Relaxed structures from a DFT study of the (120) twin boundary in MnP-type NiSi

They can include metastable forms and reference structures, such as a clean host or a free molecule. Learned potentials proposed many of the starting structures, and made any amorphous part.

One form of the boundary (64 Ni and 64 Si atoms), relaxed in r2SCAN:
128
Lattice="5.5689 0 0 0 10.7553 0 0 0 25.4918" pbc="T T T"
Si 4.714 3.039 0.323
Ni 3.453 9.281 0.471
Ni 1.342 3.849 0.568
Si 0.059 10.122 0.776
Si 2.875 5.443 1.054
Ni 0.668 6.263 1.277
Ni 4.143 0.975 1.388
Si 1.954 1.842 1.696
Si 4.683 7.841 1.794
Ni 1.335 8.672 1.997
Ni 3.468 3.434 2.199
Si 0.108 4.256 2.476
Si 2.83 10.249 2.55
Ni 0.696 0.365 2.89
Ni 4.124 5.839 2.943
Si 1.893 6.659 3.183
Si 4.773 2.025 3.484
Ni 3.398 8.224 3.703
Ni 1.386 2.837 3.813
Si 0.035 9.033 3.845
Ni 4.175 10.715 4.28
Si 2.928 4.478 4.37
Ni 0.674 5.271 4.525
Si 2.112 0.717 4.7
Si 4.592 6.777 5.113
Ni 1.174 7.677 5.234
Ni 3.501 2.425 5.382
Si 0.014 3.378 5.608
Ni 0.589 10.206 5.716
Si 3.014 8.83 5.905
Si 1.876 5.825 6.365
Si 4.282 0.405 6.548
Ni 1.321 1.815 6.477
Ni 4.05 4.928 6.494
Si 5.271 8.557 6.951
Ni 2.277 10.353 7.345
Si 2.679 3.28 7.442
Ni 4.819 2.496 7.677
Ni 1.67 7.701 7.754
Si 3.787 6.757 7.97
Si 0.676 0.778 8.357
Ni 2.06 5.259 8.524
Si 5.398 4.573 8.592
Ni 4.183 0.056 8.809
Si 2.773 9.081 9.141
Ni 1.353 2.895 9.262
Ni 4.974 8.274 9.278
Si 3.551 2.094 9.576
Si 0.896 6.707 9.806
Ni 4.226 5.883 10.094
Ni 2.084 0.41 10.152
Si 5.529 10.273 10.485
Si 2.674 4.308 10.571
Ni 4.874 3.497 10.83
Ni 1.472 8.711 11.005
Si 3.694 7.891 11.21
Si 0.811 1.883 11.347
Ni 4.204 1.012 11.641
Ni 2.119 6.322 11.735
Si 5.487 5.51 11.965
Si 2.727 10.156 12.25
Ni 1.432 3.904 12.46
Ni 4.906 9.319 12.563
Si 3.627 3.085 12.698
Si 0.855 7.716 13.069
Ni 2.116 1.474 13.217
Ni 4.227 6.906 13.314
Si 5.51 0.633 13.522
Si 2.694 5.312 13.8
Ni 4.901 4.492 14.023
Ni 1.426 9.781 14.134
Si 3.615 8.914 14.442
Si 0.886 2.914 14.54
Ni 4.234 2.084 14.743
Ni 2.101 7.322 14.945
Si 5.461 6.499 15.222
Si 2.739 0.507 15.296
Ni 4.873 10.39 15.636
Ni 1.445 4.917 15.689
Si 3.676 4.096 15.929
Si 0.796 8.73 16.23
Ni 2.171 2.531 16.449
Si 5.534 1.723 16.591
Ni 4.183 7.918 16.559
Ni 1.394 0.04 17.026
Si 2.641 6.277 17.116
Ni 4.895 5.484 17.271
Si 3.457 10.038 17.446
Si 0.977 3.978 17.859
Ni 4.395 3.078 17.98
Ni 2.068 8.331 18.128
Si 5.555 7.378 18.354
Ni 4.98 0.549 18.462
Si 2.555 1.926 18.651
Si 3.693 4.93 19.111
Ni 1.519 5.828 19.24
Ni 4.248 8.94 19.223
Si 1.287 10.351 19.294
Si 0.298 2.198 19.697
Ni 3.292 0.402 20.091
Si 2.89 7.475 20.187
Ni 0.75 8.26 20.423
Ni 3.899 3.054 20.499
Si 1.782 3.999 20.716
Si 4.893 9.977 21.103
Ni 3.509 5.496 21.27
Si 0.171 6.183 21.338
Ni 1.386 10.7 21.555
Si 2.796 1.675 21.887
Ni 0.595 2.481 22.023
Ni 4.216 7.861 22.008
Si 2.017 8.662 22.321
Si 4.673 4.048 22.552
Ni 1.342 4.873 22.84
Ni 3.485 10.345 22.898
Si 0.04 0.482 23.231
Si 2.895 6.447 23.317
Ni 0.695 7.258 23.576
Ni 4.097 2.045 23.751
Si 1.875 2.864 23.956
Si 4.758 8.872 24.093
Ni 1.365 9.743 24.387
Ni 3.45 4.433 24.481
Si 0.082 5.246 24.711
Si 2.842 0.6 24.996
Ni 4.137 6.852 25.206
Ni 0.663 1.437 25.309
Si 1.942 7.67 25.444

One form of the boundary (64 Ni and 64 Si atoms), relaxed in r2SCAN:
128
Lattice="5.5689 0 0 0 10.7553 0 0 0 25.5398" pbc="T T T"
Si 4.67 3.072 0.321
Ni 3.398 9.303 0.408
Ni 1.294 3.894 0.587
Si 5.563 10.14 0.718
Si 2.841 5.497 1.062
Ni 0.624 6.285 1.252
Ni 4.099 1.003 1.377
Si 1.92 1.887 1.672
Si 4.651 7.853 1.708
Ni 1.291 8.69 1.919
Ni 3.413 3.491 2.196
Si 0.04 4.338 2.507
Si 2.766 10.274 2.472
Ni 0.635 0.394 2.819
Ni 4.029 5.896 2.988
Si 1.787 6.697 3.196
Si 4.73 2.073 3.453
Ni 3.376 8.249 3.556
Ni 1.34 2.888 3.79
Si 0.017 9.034 3.779
Ni 4.132 10.719 4.218
Si 2.823 4.529 4.393
Si 2.023 0.764 4.626
Ni 0.537 5.36 4.626
Si 4.467 7.027 5.275
Ni 1.11 7.71 5.261
Ni 3.456 2.421 5.362
Si 2.81 9.203 5.493
Si 5.539 3.365 5.582
Ni 0.612 10.13 5.711
Ni 4.019 4.933 6.429
Si 1.814 5.919 6.421
Si 4.391 0.501 6.511
Ni 1.307 1.803 6.463
Ni 4.385 8.766 7.054
Si 2.722 3.248 7.435
Ni 2.368 10.388 7.376
Si 1.012 8.485 7.47
Ni 4.869 2.509 7.693
Si 3.906 6.714 7.945
Si 0.762 0.802 8.394
Si 5.488 4.622 8.511
Ni 2.156 5.293 8.501
Ni 4.276 0.039 8.783
Si 2.844 9.038 9.09
Ni 1.409 2.914 9.247
Ni 5.008 8.23 9.386
Si 3.595 2.065 9.564
Si 0.941 6.654 9.847
Ni 4.271 5.858 10.076
Ni 2.162 0.374 10.159
Si 0.025 10.245 10.493
Si 2.733 4.291 10.559
Ni 4.93 3.484 10.782
Ni 1.531 8.655 10.976
Si 3.722 7.848 11.249
Si 0.859 1.864 11.318
Ni 4.258 0.981 11.632
Ni 2.16 6.289 11.779
Si 5.51 5.477 11.968
Si 2.769 10.114 12.246
Ni 1.482 3.884 12.429
Ni 4.954 9.284 12.583
Si 3.686 3.073 12.659
Si 0.899 7.683 13.091
Ni 2.171 1.452 13.177
Ni 4.275 6.862 13.356
Si 0.006 0.615 13.488
Si 2.728 5.259 13.832
Ni 4.945 4.47 14.022
Ni 1.47 9.753 14.147
Si 3.649 8.868 14.442
Si 0.918 2.902 14.478
Ni 4.278 2.065 14.689
Ni 2.156 7.264 14.966
Si 2.803 0.481 15.242
Si 5.529 6.418 15.277
Ni 4.933 10.362 15.589
Ni 1.54 4.859 15.758
Si 3.782 4.059 15.966
Si 0.839 8.682 16.222
Ni 2.193 2.506 16.325
Si 5.552 1.721 16.549
Ni 4.229 7.867 16.559
Ni 1.437 0.036 16.988
Si 2.746 6.226 17.163
Ni 5.032 5.395 17.396
Si 3.545 9.991 17.396
Ni 4.458 3.046 18.031
Si 1.102 3.728 18.045
Ni 2.113 8.334 18.132
Si 2.758 1.553 18.262
Si 0.03 7.391 18.352
Ni 4.957 0.626 18.481
Si 3.755 4.836 19.191
Ni 1.55 5.823 19.199
Ni 4.262 8.952 19.233
Si 1.178 10.255 19.281
Ni 1.184 1.99 19.824
Ni 3.201 0.367 20.146
Si 4.557 2.27 20.239
Si 2.847 7.507 20.205
Ni 0.7 8.246 20.463
Si 1.663 4.041 20.715
Si 4.807 9.953 21.163
Ni 3.413 5.462 21.271
Si 0.081 6.133 21.281
Ni 1.293 10.716 21.553
Si 2.725 1.717 21.86
Ni 4.16 7.841 22.017
Ni 0.561 2.525 22.155
Si 1.974 8.69 22.334
Si 4.628 4.101 22.617
Ni 1.298 4.897 22.846
Ni 3.407 10.381 22.929
Si 5.544 0.51 23.263
Si 2.836 6.464 23.329
Ni 0.638 7.271 23.551
Ni 4.038 2.101 23.746
Si 1.847 2.907 24.018
Si 4.71 8.892 24.087
Ni 1.311 9.775 24.401
Ni 3.409 4.466 24.549
Si 0.059 5.278 24.738
Si 2.8 0.642 25.016
Ni 4.087 6.871 25.199
Ni 0.615 1.472 25.353
Si 1.883 7.682 25.429

One form of the boundary (64 Ni and 64 Si atoms), relaxed in r2SCAN:
128
Lattice="5.5689 0 0 0 10.7553 0 0 0 25.4916" pbc="T T T"
Ni 4.227 9.227 0.035
Si 5.51 4.744 0.243
Si 2.693 0.066 0.521
Ni 4.901 0.886 0.744
Ni 1.426 6.352 0.856
Si 3.614 7.22 1.163
Si 0.886 2.463 1.261
Ni 4.234 3.294 1.464
Ni 2.101 8.812 1.666
Si 5.461 9.634 1.943
Si 2.739 4.871 2.017
Ni 1.445 0.461 2.41
Ni 4.873 5.743 2.357
Si 3.676 1.281 2.65
Si 0.796 7.403 2.952
Ni 2.171 2.847 3.17
Si 5.534 3.655 3.312
Ni 4.183 8.215 3.281
Ni 1.394 5.338 3.747
Si 2.641 9.856 3.838
Ni 4.895 10.649 3.992
Si 3.457 6.095 4.167
Si 0.977 1.399 4.58
Ni 4.395 2.3 4.701
Ni 2.068 7.803 4.85
Si 5.555 8.756 5.075
Ni 4.98 4.829 5.183
Si 2.555 3.452 5.372
Si 3.693 0.448 5.832
Ni 4.248 7.193 5.944
Si 1.287 5.783 6.015
Ni 1.52 10.306 5.962
Si 0.299 3.179 6.418
Ni 3.292 4.976 6.812
Si 2.89 8.658 6.909
Ni 0.75 7.874 7.144
Ni 3.9 2.324 7.22
Si 1.783 1.38 7.437
Si 4.893 6.156 7.824
Ni 3.509 10.637 7.991
Si 0.171 9.95 8.059
Ni 1.386 5.434 8.276
Si 2.796 3.704 8.608
Ni 0.596 2.897 8.745
Ni 4.216 8.273 8.729
Si 2.018 7.472 9.043
Si 4.673 1.33 9.273
Ni 1.342 0.505 9.561
Ni 3.485 5.788 9.619
Si 0.041 4.895 9.952
Si 2.895 9.686 10.038
Ni 0.695 8.875 10.297
Ni 4.098 3.333 10.472
Si 1.875 2.513 10.677
Si 4.758 7.261 10.815
Ni 1.365 6.39 11.108
Ni 3.45 0.944 11.202
Si 0.082 0.132 11.432
Si 2.842 4.778 11.717
Ni 4.137 9.281 11.927
Ni 0.663 3.941 12.03
Si 1.942 8.463 12.165
Si 4.714 2.339 12.536
Ni 3.453 6.852 12.684
Ni 1.342 1.529 12.781
Si 0.059 6.011 12.989
Si 2.876 10.69 13.267
Ni 0.668 9.87 13.49
Ni 4.143 4.403 13.602
Si 1.955 3.536 13.909
Si 4.683 8.292 14.007
Ni 1.335 7.461 14.21
Ni 3.468 1.944 14.412
Si 0.108 1.121 14.689
Si 2.83 5.884 14.763
Ni 0.696 5.013 15.103
Ni 4.124 10.294 15.156
Si 1.893 9.474 15.396
Si 4.773 3.352 15.697
Ni 3.398 7.909 15.916
Ni 1.386 2.54 16.026
Si 0.035 7.1 16.058
Ni 4.175 5.418 16.492
Si 2.928 0.899 16.583
Ni 0.674 0.107 16.738
Si 2.112 4.66 16.913
Si 4.592 9.356 17.326
Ni 1.174 8.456 17.447
Ni 3.501 2.953 17.595
Si 0.014 1.999 17.821
Ni 0.589 5.927 17.929
Si 3.014 7.303 18.118
Si 1.876 10.307 18.578
Ni 4.049 0.45 18.707
Ni 1.321 3.562 18.69
Si 4.282 4.973 18.761
Si 5.27 7.576 19.164
Ni 2.277 5.779 19.558
Si 2.679 2.097 19.655
Ni 4.819 2.882 19.89
Ni 1.669 8.431 19.966
Si 3.786 9.376 20.183
Si 0.676 4.6 20.57
Ni 2.06 0.118 20.736
Si 5.398 0.805 20.805
Ni 4.183 5.322 21.022
Si 2.773 7.052 21.354
Ni 1.353 2.483 21.475
Ni 4.973 7.858 21.491
Si 3.551 3.284 21.789
Si 0.896 9.425 22.019
Ni 4.226 10.25 22.307
Ni 2.084 4.967 22.365
Si 5.528 5.86 22.698
Si 2.673 1.069 22.784
Ni 4.874 1.88 23.043
Ni 1.471 7.422 23.218
Si 3.694 8.242 23.423
Si 0.811 3.494 23.56
Ni 4.204 4.366 23.854
Ni 2.118 9.811 23.948
Si 5.487 10.623 24.178
Si 2.727 5.977 24.463
Ni 1.432 1.474 24.672
Ni 4.906 6.814 24.776
Si 3.627 2.293 24.911
Si 0.855 8.417 25.282
Ni 2.116 3.903 25.43

One form of the boundary (64 Ni and 64 Si atoms), relaxed in r2SCAN:
128
Lattice="5.5689 0 0 0 10.7553 0 0 0 25.3465" pbc="T T T"
Ni 4.735 9.529 0.022
Si 0.446 4.991 0.143
Si 3.231 0.387 0.56
Ni 1.95 6.604 0.68
Ni 5.43 1.205 0.763
Si 4.125 7.449 0.967
Si 1.401 2.774 1.289
Ni 4.766 3.593 1.506
Ni 2.639 9.058 1.608
Si 0.45 9.947 1.897
Si 3.236 5.189 1.987
Ni 5.426 6 2.187
Ni 1.985 0.762 2.447
Si 4.202 1.594 2.708
Si 1.298 7.597 2.75
Ni 4.732 8.437 3.061
Ni 2.65 3.201 3.169
Si 0.4 4.043 3.434
Si 3.331 10.097 3.657
Ni 1.971 5.576 3.855
Ni 5.468 0.166 4.047
Si 4.188 6.423 4.095
Si 1.38 1.835 4.501
Ni 2.617 7.992 4.48
Ni 4.748 2.648 4.756
Si 0.552 8.845 4.914
Si 3.241 4.256 5.317
Ni 5.387 5.18 5.544
Ni 2.041 10.554 5.457
Ni 4.183 9.326 5.84
Si 1.787 6.286 5.993
Si 4.468 0.778 6.166
Ni 2.669 2.24 6.355
Si 0.565 3.213 6.577
Si 2.22 8.591 6.798
Ni 0.116 7.617 7.021
Si 3.886 6.155 7.21
Si 0.998 0.909 7.382
Ni 4.171 3.948 7.535
Ni 2.967 10.558 7.832
Ni 0.744 5.176 7.918
Si 5.112 9.634 8.059
Si 2.233 3.468 8.462
Ni 3.606 8.026 8.62
Ni 0.168 2.614 8.895
Si 1.404 7.213 8.874
Si 4.165 1.045 9.281
Ni 2.886 5.543 9.328
Ni 0.813 0.198 9.521
Si 5.022 4.719 9.719
Si 2.384 9.421 9.941
Ni 0.134 8.579 10.207
Ni 3.621 3.06 10.315
Si 1.486 2.219 10.626
Si 4.151 6.972 10.668
Ni 0.799 6.14 10.928
Ni 2.928 0.622 11.189
Si 5.118 10.567 11.389
Si 2.334 4.569 11.478
Ni 0.145 3.681 11.767
Ni 3.587 8.971 11.87
Si 1.384 8.151 12.086
Si 4.228 2.071 12.408
Ni 2.923 6.583 12.613
Ni 0.834 1.227 12.696
Si 5.123 5.764 12.816
Si 2.338 10.369 13.233
Ni 3.619 4.151 13.353
Ni 0.139 9.55 13.436
Si 1.444 3.307 13.641
Si 4.168 7.982 13.963
Ni 0.803 7.163 14.179
Ni 2.93 1.697 14.282
Si 5.119 0.808 14.571
Si 2.333 5.566 14.66
Ni 0.143 4.756 14.86
Ni 3.584 9.993 15.12
Si 4.27 3.158 15.423
Si 1.366 9.161 15.381
Ni 0.837 2.318 15.734
Ni 2.919 7.554 15.842
Si 5.169 6.712 16.108
Si 2.238 0.659 16.33
Ni 3.598 5.18 16.528
Ni 0.101 10.59 16.721
Si 1.381 4.333 16.768
Ni 2.952 2.764 17.154
Si 4.188 8.92 17.175
Ni 0.821 8.107 17.429
Si 5.017 1.91 17.587
Si 2.328 6.499 17.99
Ni 3.528 0.201 18.131
Ni 0.182 5.575 18.217
Ni 1.386 1.43 18.514
Si 3.782 4.469 18.667
Si 1.101 9.978 18.839
Ni 2.9 8.516 19.028
Si 5.004 7.542 19.251
Si 3.349 2.164 19.472
Ni 5.453 3.138 19.694
Si 1.683 4.6 19.883
Si 4.571 9.847 20.056
Ni 1.398 6.807 20.209
Ni 2.602 0.198 20.505
Ni 4.825 5.579 20.592
Si 0.457 1.121 20.732
Si 3.336 7.288 21.135
Ni 1.963 2.729 21.293
Si 4.165 3.542 21.548
Ni 5.401 8.141 21.569
Ni 2.683 5.212 22.002
Si 1.404 9.71 21.954
Ni 4.756 10.557 22.194
Si 0.546 6.036 22.392
Si 3.184 1.335 22.615
Ni 5.435 2.176 22.88
Ni 1.948 7.696 22.988
Si 1.418 3.783 23.341
Si 4.083 8.536 23.299
Ni 4.77 4.615 23.602
Ni 2.641 10.133 23.862
Si 0.451 0.188 24.062
Si 3.235 6.186 24.152
Ni 5.424 7.075 24.441
Ni 1.982 1.785 24.543
Si 4.185 2.604 24.76
Si 1.34 8.684 25.082
Ni 2.645 4.172 25.286

One form of the boundary (64 Ni and 64 Si atoms), relaxed in r2SCAN:
128
Lattice="5.5689 0 0 0 10.7553 0 0 0 25.4908" pbc="T T T"
Ni 4.227 9.227 0.077
Si 5.511 4.744 0.285
Si 2.694 0.066 0.563
Ni 4.901 0.887 0.786
Ni 1.426 6.353 0.899
Si 3.614 7.221 1.206
Si 0.886 2.465 1.304
Ni 4.234 3.295 1.506
Ni 2.101 8.813 1.709
Si 5.46 9.635 1.986
Si 2.74 4.873 2.06
Ni 4.873 5.744 2.4
Ni 1.445 0.463 2.452
Si 3.676 1.282 2.692
Si 0.795 7.405 2.994
Ni 2.172 2.85 3.212
Ni 4.183 8.216 3.325
Si 5.535 3.658 3.355
Ni 1.394 5.341 3.787
Si 2.642 9.858 3.881
Ni 4.896 10.65 4.035
Si 3.456 6.096 4.212
Si 0.977 1.402 4.621
Ni 4.395 2.302 4.743
Ni 2.069 7.804 4.892
Si 5.556 8.757 5.118
Ni 4.982 4.832 5.227
Si 2.554 3.45 5.416
Si 3.691 0.451 5.874
Ni 4.247 7.196 5.988
Ni 1.518 10.309 6.003
Si 1.29 5.784 6.057
Si 0.297 3.178 6.458
Ni 3.292 4.977 6.852
Si 2.888 8.661 6.95
Ni 0.75 7.874 7.187
Ni 3.9 2.326 7.264
Si 1.783 1.382 7.481
Si 4.894 6.154 7.864
Ni 3.509 10.639 8.033
Si 0.171 9.952 8.099
Ni 1.388 5.437 8.32
Si 2.794 3.706 8.65
Ni 0.594 2.899 8.787
Ni 4.216 8.272 8.767
Si 2.02 7.473 9.085
Si 4.675 1.329 9.315
Ni 1.342 0.506 9.603
Ni 3.486 5.789 9.662
Si 0.04 4.896 9.993
Si 2.896 9.686 10.079
Ni 0.694 8.876 10.337
Ni 4.097 3.333 10.512
Si 1.875 2.514 10.719
Si 4.758 7.262 10.856
Ni 1.365 6.39 11.149
Ni 3.451 0.945 11.244
Si 0.082 0.131 11.475
Si 2.842 4.777 11.759
Ni 4.137 9.281 11.969
Ni 0.662 3.941 12.072
Si 1.942 8.462 12.205
Si 4.714 2.339 12.579
Ni 3.452 6.852 12.725
Ni 1.342 1.529 12.822
Si 0.058 6.011 13.03
Si 2.875 10.69 13.308
Ni 0.668 9.869 13.532
Ni 4.143 4.403 13.645
Si 1.955 3.535 13.951
Si 4.683 8.29 14.049
Ni 1.335 7.46 14.252
Ni 3.468 1.943 14.454
Si 0.108 1.12 14.731
Si 2.829 5.883 14.805
Ni 0.696 5.012 15.145
Ni 4.124 10.293 15.198
Si 1.893 9.473 15.438
Si 4.774 3.351 15.739
Ni 3.396 7.906 15.958
Ni 1.386 2.539 16.07
Si 0.034 7.097 16.1
Ni 4.175 5.414 16.533
Si 2.927 0.898 16.626
Ni 0.673 0.105 16.781
Si 2.113 4.66 16.957
Si 4.592 9.353 17.366
Ni 1.174 8.453 17.489
Ni 3.5 2.951 17.637
Si 0.013 1.999 17.864
Ni 0.586 5.923 17.972
Si 3.015 7.306 18.162
Si 1.878 10.304 18.62
Ni 4.051 0.446 18.748
Ni 1.322 3.559 18.733
Si 4.279 4.971 18.802
Si 5.272 7.577 19.204
Ni 2.277 5.778 19.597
Si 2.681 2.094 19.696
Ni 4.819 2.881 19.932
Ni 1.669 8.43 20.009
Si 3.786 9.373 20.227
Si 0.675 4.601 20.61
Ni 2.06 0.117 20.778
Si 5.398 0.803 20.844
Ni 4.181 5.318 21.065
Si 2.775 7.05 21.395
Ni 1.352 2.483 21.513
Ni 4.975 7.856 21.532
Si 3.549 3.282 21.83
Si 0.894 9.426 22.061
Ni 4.227 10.25 22.349
Ni 2.083 4.967 22.407
Si 5.528 5.859 22.739
Si 2.673 1.069 22.825
Ni 4.875 1.88 23.082
Ni 1.472 7.422 23.258
Si 3.693 8.241 23.464
Si 0.81 3.493 23.601
Ni 4.204 4.366 23.894
Ni 2.118 9.81 23.989
Si 5.487 10.624 24.22
Si 2.727 5.978 24.504
Ni 1.432 1.474 24.715
Ni 4.907 6.814 24.818
Si 3.627 2.293 24.951
Si 0.855 8.417 25.324
Ni 2.117 3.904 25.47

The cleaved cell (64 Ni and 64 Si atoms), relaxed in r2SCAN:
128
Lattice="5.5689 0 0 0 10.7553 0 0 0 38.4918" pbc="T T F"
Si 0.2 9.518 6.904
Ni 4.929 2.545 7.43
Ni 1.387 7.713 7.366
Si 3.512 6.945 7.492
Si 0.809 0.915 7.67
Ni 4.242 0.02 8.116
Si 5.542 4.561 8.072
Ni 2.102 5.302 8.082
Si 2.652 9.214 8.391
Ni 1.427 2.858 8.745
Ni 4.856 8.306 8.741
Si 3.53 2.039 8.977
Si 0.81 6.68 9.265
Ni 4.225 5.879 9.493
Ni 2.089 0.408 9.573
Si 5.509 10.329 9.862
Si 2.688 4.271 9.988
Ni 4.869 3.471 10.253
Ni 1.42 8.715 10.361
Si 3.597 7.897 10.598
Si 0.808 1.88 10.768
Ni 4.199 1.008 11.085
Ni 2.097 6.298 11.148
Si 5.472 5.47 11.369
Si 2.7 10.136 11.637
Ni 1.428 3.884 11.892
Ni 4.879 9.298 11.913
Si 3.61 3.069 12.103
Si 0.823 7.706 12.447
Ni 2.105 1.442 12.626
Ni 4.204 6.879 12.685
Si 5.506 0.593 12.937
Si 2.695 5.281 13.203
Ni 4.89 4.465 13.431
Ni 1.412 9.745 13.529
Si 3.608 8.882 13.815
Si 0.869 2.875 13.946
Ni 4.221 2.048 14.133
Ni 2.081 7.294 14.317
Si 5.44 6.471 14.603
Si 2.728 0.47 14.69
Ni 4.855 10.351 15.038
Ni 1.425 4.884 15.074
Si 3.655 4.057 15.324
Si 0.776 8.686 15.612
Ni 2.16 2.488 15.848
Ni 4.164 7.883 15.946
Si 5.523 1.685 15.983
Ni 1.376 10.746 16.408
Si 2.625 6.239 16.495
Ni 4.878 5.446 16.654
Si 3.433 10.002 16.836
Si 0.959 3.943 17.242
Ni 4.381 3.037 17.372
Ni 2.05 8.29 17.507
Si 5.537 7.332 17.737
Ni 4.967 0.503 17.845
Si 2.538 1.907 18.059
Si 3.679 4.894 18.495
Ni 1.503 5.786 18.624
Ni 4.23 8.896 18.6
Si 1.281 10.313 18.675
Si 0.278 2.156 19.086
Ni 3.28 0.366 19.478
Si 2.876 7.432 19.564
Ni 0.735 8.218 19.797
Ni 3.887 3.023 19.89
Si 1.768 3.962 20.104
Si 4.889 9.938 20.466
Ni 3.493 5.462 20.656
Si 0.156 6.15 20.723
Ni 1.374 10.66 20.937
Si 2.773 1.644 21.269
Ni 0.578 2.455 21.411
Ni 4.2 7.826 21.385
Si 2.002 8.616 21.691
Si 4.659 4.025 21.944
Ni 1.327 4.847 22.231
Ni 3.473 10.308 22.247
Si 0.014 0.449 22.593
Si 2.883 6.42 22.708
Ni 0.681 7.231 22.966
Ni 4.085 2.017 23.127
Si 1.866 2.84 23.34
Si 4.731 8.842 23.476
Ni 1.348 9.709 23.73
Ni 3.435 4.411 23.87
Si 0.065 5.227 24.104
Si 2.823 0.551 24.33
Ni 4.119 6.832 24.598
Ni 0.644 1.397 24.665
Si 1.922 7.667 24.844
Si 4.721 3.019 25.178
Ni 1.331 3.826 25.447
Ni 3.44 9.259 25.362
Si 0.058 10.075 25.622
Si 2.859 5.436 25.942
Ni 4.126 0.943 26.198
Ni 0.656 6.252 26.153
Si 1.957 1.785 26.499
Si 4.694 7.831 26.677
Ni 1.316 8.669 26.919
Ni 3.445 3.391 27.03
Si 0.081 4.267 27.361
Si 2.858 10.243 27.459
Ni 0.67 0.342 27.702
Ni 4.114 5.842 27.831
Si 1.86 6.653 28.079
Si 4.734 1.95 28.297
Ni 3.404 8.239 28.533
Ni 1.345 2.772 28.573
Si 0.026 9.046 28.797
Si 2.794 4.422 29.015
Ni 4.171 10.676 29.294
Si 2.018 0.712 29.537
Ni 0.713 5.254 29.521
Si 4.625 6.954 30.068
Ni 1.209 7.662 30.063
Ni 3.461 2.379 30.182
Si 0.007 3.243 30.458
Ni 4.094 4.877 30.707
Ni 0.775 10.08 30.712
Si 2.984 8.767 30.811
Si 2.314 6.154 31.239
Si 4.931 0.954 31.352
Ni 1.37 1.79 31.442
Ni 2.996 0.048 31.538
Si 2.206 3.831 31.588

The cleaved cell (64 Ni and 64 Si atoms), relaxed in r2SCAN:
128
Lattice="5.5689 0 0 0 10.7553 0 0 0 38.4918" pbc="T T F"
Si 2.266 5.901 6.762
Si 0.584 4.097 6.929
Ni 1.385 1.926 6.984
Si 3.52 1.063 7.065
Ni 4.201 4.917 7.622
Ni 2.111 10.167 7.646
Si 0.029 9.312 7.803
Si 2.759 3.315 7.945
Ni 4.87 2.432 8.269
Ni 1.493 7.644 8.294
Si 3.695 6.921 8.481
Si 0.799 0.775 8.811
Ni 2.09 5.248 9.084
Ni 4.218 10.693 9.065
Si 5.518 4.492 9.384
Si 2.697 9.093 9.548
Ni 4.906 8.284 9.829
Ni 1.421 2.821 9.855
Si 3.605 1.983 10.117
Si 0.86 6.703 10.329
Ni 4.209 5.883 10.614
Ni 2.105 0.386 10.711
Si 5.475 10.294 10.954
Si 2.7 4.272 11.114
Ni 4.889 3.427 11.385
Ni 1.445 8.715 11.465
Si 3.637 7.887 11.717
Si 0.806 1.827 11.91
Ni 4.209 0.978 12.229
Ni 2.104 6.303 12.247
Si 5.486 5.48 12.475
Si 2.708 10.105 12.788
Ni 1.426 3.867 12.985
Ni 4.895 9.293 13.048
Si 3.606 3.061 13.238
Si 0.844 7.704 13.563
Ni 2.115 1.421 13.743
Ni 4.214 6.872 13.807
Si 5.515 0.574 14.087
Si 2.689 5.279 14.309
Ni 4.896 4.459 14.542
Ni 1.423 9.735 14.681
Si 3.623 8.871 14.953
Si 0.881 2.875 15.056
Ni 4.228 2.041 15.257
Ni 2.09 7.284 15.441
Si 5.446 6.465 15.723
Si 2.744 0.464 15.824
Ni 1.433 4.881 16.196
Ni 4.863 10.341 16.185
Si 3.662 4.056 16.437
Si 0.786 8.669 16.751
Ni 2.167 2.487 16.963
Si 5.535 1.682 17.105
Ni 4.175 7.873 17.079
Ni 1.383 10.738 17.528
Si 2.629 6.231 17.624
Ni 4.881 5.442 17.771
Si 3.436 9.992 17.978
Si 0.969 3.947 18.363
Ni 4.391 3.035 18.489
Ni 2.06 8.275 18.643
Si 5.547 7.32 18.873
Ni 4.982 0.496 18.964
Si 2.545 1.909 19.177
Si 3.694 4.891 19.62
Ni 4.242 8.889 19.735
Ni 1.521 5.781 19.761
Si 1.295 10.306 19.797
Si 0.288 2.153 20.201
Ni 3.291 0.367 20.596
Si 2.883 7.431 20.699
Ni 0.745 8.221 20.931
Ni 3.898 3.019 21.006
Si 1.781 3.958 21.229
Si 4.899 9.946 21.593
Ni 3.501 5.461 21.78
Si 0.164 6.148 21.852
Ni 1.383 10.664 22.058
Si 2.787 1.645 22.389
Ni 0.587 2.447 22.526
Ni 4.212 7.833 22.51
Si 2.015 8.628 22.825
Si 4.672 4.019 23.057
Ni 1.34 4.847 23.355
Ni 3.484 10.315 23.377
Si 0.031 0.451 23.727
Si 2.891 6.427 23.827
Ni 0.691 7.241 24.089
Ni 4.094 2.017 24.251
Si 1.878 2.83 24.449
Si 4.741 8.851 24.606
Ni 1.358 9.716 24.873
Ni 3.442 4.415 24.979
Si 0.061 5.234 25.209
Si 2.834 0.562 25.471
Ni 4.131 6.84 25.717
Ni 0.657 1.409 25.796
Si 1.943 7.672 25.958
Si 4.718 3.025 26.299
Ni 1.333 3.843 26.52
Ni 3.45 9.269 26.499
Si 0.058 10.101 26.755
Si 2.86 5.433 27.046
Ni 4.135 0.97 27.337
Ni 0.666 6.258 27.26
Si 1.968 1.839 27.638
Si 4.719 7.841 27.787
Ni 1.343 8.687 28.027
Ni 3.471 3.431 28.155
Si 0.075 4.244 28.424
Si 2.834 10.294 28.579
Ni 0.678 0.377 28.816
Ni 4.096 5.833 28.928
Si 1.926 6.653 29.165
Si 4.814 2.01 29.438
Ni 1.355 2.824 29.649
Ni 3.448 8.261 29.645
Si 0.049 9.099 29.893
Si 2.786 4.516 30.333
Ni 0.645 5.271 30.343
Ni 4.121 10.741 30.358
Si 1.964 0.867 30.746
Ni 3.412 2.501 31.001
Si 4.792 6.917 30.953
Ni 1.366 7.71 31.071
Si 2.815 9.412 31.639
Ni 0.679 10.135 31.73
